Relaxed point defects in BeCdTe2 (Pca21)

Each is one defect in a periodic cell, named by the atoms that it adds and removes. Nearby atoms may have rearranged, and its site needn't be the most stable one. Unless it was free, the lattice is the bulk crystal's, which may come from another functional.

Sb in place of one Te atom (Be16Cd16SbTe31, charge +1), relaxed in r2SCAN+rVV10:
64
Lattice="7.3152 -8.652 0 -7.3152 -8.652 0 0 0 -14.0319" pbc="T T T"
Cd -0.688 -14.043 -14.015
Be 2.915 -7.566 -14.03
Te -0.826 -9.945 -11.573
Te -4.472 -7.39 -11.628
Te 2.82 -7.366 -11.571
Te -0.821 -1.284 -11.579
Te 3.133 -12.097 -11.277
Te -0.514 -13.857 -11.184
Te -4.17 -12.125 -11.228
Te -0.535 -5.182 -11.234
Be 1.9 -14.077 -10.569
Be -1.859 -3.243 -10.552
Be -1.833 -11.904 -10.502
Cd -5.523 -9.753 -10.532
Cd 1.775 -9.758 -10.512
Cd -1.881 -7.554 -10.546
Cd 5.417 -7.572 -10.512
Be 1.804 -5.407 -10.533
Sb 1.674 -14.339 -8.191
Te -1.823 -11.687 -8.067
Te 1.755 -5.624 -8.094
Te -1.953 -3.007 -8.11
Te -5.277 -9.604 -7.728
Te 2 -9.492 -7.716
Te -1.709 -7.724 -7.731
Te 5.706 -7.741 -7.716
Be 0.807 -16.254 -6.989
Cd 0.838 -11.985 -7.024
Be -2.894 -9.758 -6.997
Be 4.395 -9.707 -6.992
Be 0.713 -7.531 -6.994
Cd 4.351 -5.371 -7.004
Cd -3.016 -5.326 -6.985
Cd 0.656 -3.295 -7.005
Te 4.481 -9.923 -4.551
Te 0.822 -7.352 -4.555
Te 0.834 -16.02 -4.547
Te -2.826 -9.942 -4.549
Te 0.543 -12.109 -4.221
Te -3.133 -5.182 -4.212
Te 4.193 -5.183 -4.209
Te 0.525 -3.469 -4.213
Be 1.844 -14.053 -3.493
Be -1.789 -11.898 -3.503
Cd -5.439 -9.758 -3.5
Cd 1.869 -9.741 -3.491
Cd -1.786 -7.556 -3.5
Cd 5.543 -7.54 -3.481
Be 1.861 -5.401 -3.499
Be -1.802 -3.226 -3.511
Te 1.892 -14.28 -1.067
Te -1.756 -11.681 -1.061
Te 1.89 -5.618 -1.064
Te -1.77 -3.025 -1.079
Te -5.703 -9.559 -0.71
Te 1.613 -9.525 -0.7
Te -2.045 -7.771 -0.709
Te 5.269 -7.766 -0.686
Cd -4.347 -11.916 0.001
Cd 2.954 -11.898 -0.039
Be -0.738 -9.723 -0.004
Be -4.4 -7.596 -0.039
Cd -0.705 -5.39 -0.009
Be -0.74 -1.073 -0.01

Sb in place of one Te atom (Be16Cd16SbTe31, atomic moments summing to 0.5 μB), relaxed in r2SCAN+rVV10:
64
Lattice="7.3152 -8.652 0 -7.3152 -8.652 0 0 0 -14.0319" pbc="T T T"
Cd -4.351 -11.91 -14.026
Be 2.916 -7.571 -14.029
Te -0.829 -9.941 -11.573
Te -4.48 -7.376 -11.614
Te 2.823 -7.362 -11.569
Te -0.825 -1.282 -11.574
Te 3.127 -12.1 -11.258
Te -0.528 -13.835 -11.221
Te -4.188 -12.116 -11.225
Te -0.538 -5.178 -11.227
Be 1.838 -14.067 -10.56
Be -1.858 -11.901 -10.511
Cd 1.778 -9.753 -10.505
Cd -5.529 -9.741 -10.517
Cd -1.889 -7.552 -10.526
Cd 5.43 -7.551 -10.512
Be 1.792 -5.405 -10.526
Be -1.871 -3.24 -10.535
Sb 1.686 -14.355 -8.173
Te -1.829 -11.686 -8.071
Te 1.769 -5.625 -8.086
Te -1.92 -3.019 -8.092
Te -5.267 -9.592 -7.715
Te 2.016 -9.506 -7.708
Te 5.705 -7.763 -7.714
Te -1.672 -7.728 -7.715
Be 0.771 -16.263 -7
Cd 0.83 -11.987 -7.029
Be -2.899 -9.748 -7.015
Be 4.385 -9.718 -7.013
Be 0.715 -7.549 -7.009
Cd 4.367 -5.383 -7.018
Cd -3.046 -5.337 -6.999
Cd 0.68 -3.288 -7.013
Te -2.819 -9.942 -4.555
Te 4.495 -9.934 -4.555
Te 0.836 -7.356 -4.555
Te 0.838 -16.02 -4.545
Te 0.543 -12.112 -4.219
Te -3.122 -5.184 -4.206
Te 4.201 -5.186 -4.217
Te 0.541 -3.468 -4.217
Be 1.86 -14.051 -3.499
Be -1.781 -11.9 -3.511
Cd -5.431 -9.754 -3.5
Cd 1.882 -9.751 -3.499
Cd -1.773 -7.553 -3.506
Cd 5.545 -7.549 -3.493
Be 1.875 -5.4 -3.506
Be -1.786 -3.241 -3.513
Te 1.891 -14.274 -1.067
Te -1.765 -11.675 -1.069
Te 1.894 -5.619 -1.066
Te -1.765 -3.022 -1.075
Te -5.7 -9.546 -0.705
Te 1.612 -9.527 -0.703
Te -2.043 -7.768 -0.713
Te 5.265 -7.767 -0.695
Cd -0.701 -14.043 0.001
Cd 2.957 -11.9 -0.019
Be -0.736 -9.722 -0.004
Be -4.394 -7.585 -0.027
Cd -0.702 -5.39 0
Be -0.735 -1.071 -0.004

Sb in place of one Te atom (Be16Cd16SbTe31, charge +2, atomic moments summing to 0.5 μB), relaxed in r2SCAN+rVV10:
64
Lattice="7.3152 -8.652 0 -7.3152 -8.652 0 0 0 -14.0319" pbc="T T T"
Cd -0.69 -5.426 -14.015
Te -0.834 -9.967 -11.59
Te -4.468 -7.376 -11.583
Te 2.829 -7.393 -11.606
Te -0.831 -1.235 -11.583
Te -0.535 -13.84 -11.259
Te -4.195 -12.105 -11.277
Te 3.138 -12.142 -11.262
Sb -0.563 -5.163 -11.14
Be 1.832 -14.083 -10.518
Be -1.823 -11.905 -10.511
Cd 1.783 -9.78 -10.523
Cd -5.532 -9.74 -10.51
Cd -1.821 -7.558 -10.547
Cd 5.446 -7.528 -10.497
Be 1.951 -5.43 -10.545
Be -1.828 -3.161 -10.505
Te 1.732 -14.279 -8.096
Te -1.942 -11.691 -8.096
Te 1.676 -5.616 -8.147
Te -1.933 -3.03 -8.084
Te 2.012 -9.555 -7.736
Te -5.307 -9.53 -7.725
Te -1.649 -7.781 -7.732
Te 5.644 -7.763 -7.716
Be 0.707 -16.216 -7.013
Cd 0.664 -11.926 -7.014
Be -2.945 -9.74 -7.009
Be 4.363 -9.731 -6.998
Be 0.707 -7.588 -7.037
Cd -2.991 -5.407 -7.019
Cd 4.308 -5.386 -7.019
Cd 0.659 -3.235 -7.006
Te 0.812 -16.014 -4.567
Te -2.841 -9.941 -4.56
Te 0.817 -7.365 -4.583
Te 4.477 -9.95 -4.55
Te 0.524 -12.127 -4.226
Te -3.133 -5.199 -4.227
Te 4.168 -5.191 -4.228
Te 0.525 -3.468 -4.218
Be 1.85 -14.067 -3.52
Be -1.806 -11.902 -3.532
Cd 1.858 -9.757 -3.519
Cd -5.452 -9.745 -3.509
Cd -1.787 -7.554 -3.504
Cd 5.522 -7.556 -3.515
Be 1.834 -5.412 -3.523
Be -1.808 -3.268 -3.516
Te 1.886 -14.276 -1.083
Te -1.774 -11.689 -1.1
Te 1.892 -5.625 -1.072
Te -1.75 -3.041 -1.057
Te 1.607 -9.556 -0.716
Te -5.708 -9.534 -0.709
Te -2.051 -7.784 -0.692
Te 5.258 -7.768 -0.718
Cd -0.704 -14.049 -0.029
Cd -4.357 -11.901 -0.05
Cd 2.96 -11.92 -0.032
Be -0.751 -9.75 -0.011
Be -4.422 -7.567 -0.002
Be 2.897 -7.588 -0.027
Be -0.753 -1.073 -0.008

Sb in place of one Te atom (Be32Cd32SbTe63, charge -1), relaxed in r2SCAN+rVV10:
128
Lattice="0 8.652 -14.0319 0 8.652 14.0319 14.6305 8.652 0" pbc="T T T"
Te 2.825 9.946 -11.568
Te 13.803 16.009 -11.569
Te 6.766 12.118 -11.228
Te 10.436 13.852 -11.213
Cd 1.785 7.551 -10.519
Cd 5.458 9.749 -10.53
Be 9.101 11.916 -10.532
Be 12.75 14.054 -10.524
Te 1.766 11.671 -8.083
Te 9.079 11.686 -8.088
Te 5.415 14.279 -8.078
Te 12.741 14.283 -8.081
Te 2.044 7.773 -7.716
Te 5.701 9.528 -7.72
Te 9.374 16.432 -7.736
Te 13.022 18.178 -7.714
Cd 0.705 5.393 -7.021
Be 4.397 7.573 -7.019
Be 0.736 9.727 -7.01
Be 8.053 9.734 -7.022
Cd 4.367 11.914 -7.024
Cd 11.672 11.908 -7.028
Cd 8.015 14.077 -7.042
Be 11.7 16.229 -7.012
Te 4.492 7.355 -4.565
Te 8.146 9.947 -4.563
Te 11.806 16.008 -4.551
Te 8.152 18.6 -4.55
Te 0.833 9.942 -4.549
Te 4.493 16.011 -4.55
Te 0.545 5.186 -4.219
Te 4.195 12.128 -4.222
Te 11.516 12.124 -4.221
Te 0.544 13.837 -4.226
Te 7.859 13.835 -4.23
Te 11.517 20.779 -4.222
Cd 1.891 7.553 -3.487
Cd 5.532 9.756 -3.499
Be 1.873 11.903 -3.505
Be 9.185 11.899 -3.505
Be 5.532 14.055 -3.505
Be 12.847 14.057 -3.503
Cd 1.883 16.205 -3.499
Cd 9.187 16.205 -3.503
Cd 5.539 18.409 -3.5
Cd 12.849 18.404 -3.497
Be 9.187 20.557 -3.503
Be 12.848 22.712 -3.506
Te 1.89 3.032 -1.066
Te 5.547 5.628 -1.104
Te 1.882 11.68 -1.07
Te 9.196 11.672 -1.068
Te 5.551 14.27 -1.065
Te 12.857 14.278 -1.064
Te 9.201 20.339 -1.065
Te 12.851 22.933 -1.068
Te 1.612 7.776 -0.693
Te 8.925 7.784 -0.717
Te 5.262 9.529 -0.722
Te 12.589 9.53 -0.7
Te 1.613 16.428 -0.701
Te 8.924 16.429 -0.702
Te 5.273 18.189 -0.701
Te 12.584 18.186 -0.699
Cd 2.981 5.401 0.014
Be 6.572 7.569 0.018
Be 2.921 9.737 0.01
Be 10.233 9.726 0.011
Cd 6.599 11.887 0.02
Cd 13.926 11.907 -0.002
Cd 2.957 14.047 -0.007
Cd 10.258 14.043 -0.003
Be 6.573 16.227 0
Be 13.893 16.228 0.006
Be 2.921 18.385 0.002
Be 10.229 18.388 0
Cd 6.601 20.585 0.007
Cd 13.921 20.567 0.001
Cd 10.252 22.719 0.03
Be 13.893 24.877 0.003
Sb 6.438 7.297 2.405
Te 10.135 9.927 2.465
Te 2.83 9.974 2.461
Te 6.481 16.001 2.457
Te 13.805 16.011 2.464
Te 10.137 18.601 2.46
Te 3.094 5.158 2.81
Te 6.755 12.11 2.81
Te 14.07 12.116 2.798
Te 3.117 13.831 2.794
Te 10.426 13.833 2.797
Te 14.082 20.781 2.799
Cd 5.512 9.621 3.447
Be 1.764 3.243 3.508
Be 5.434 5.425 3.501
Cd 8.917 7.538 3.483
Cd 1.812 7.569 3.493
Cd 12.728 9.745 3.513
Be 1.777 11.898 3.501
Be 9.091 11.885 3.49
Be 5.449 14.045 3.504
Be 12.752 14.059 3.504
Cd 9.093 16.205 3.51
Cd 12.752 18.406 3.506
Te 1.769 11.679 5.943
Te 9.084 11.669 5.938
Te 5.426 14.278 5.945
Te 12.742 14.277 5.946
Te 2.049 7.777 6.31
Te 5.709 9.528 6.304
Te 9.359 16.426 6.312
Te 13.021 18.183 6.31
Cd 0.714 5.399 7.001
Be 4.405 7.583 7.018
Be 0.742 9.729 7.013
Be 8.049 9.714 7.015
Cd 4.374 11.887 6.996
Cd 11.67 11.901 7.005
Cd 8.026 14.037 6.998
Be 11.712 16.227 7.01
Te 0.83 9.945 9.477
Te 11.81 16.01 9.466
Te 4.193 12.12 9.8
Te 7.862 13.839 9.799
Be 1.873 11.9 10.528
Be 5.527 14.045 10.51
Cd 9.202 16.211 10.539
Cd 12.849 18.402 10.536
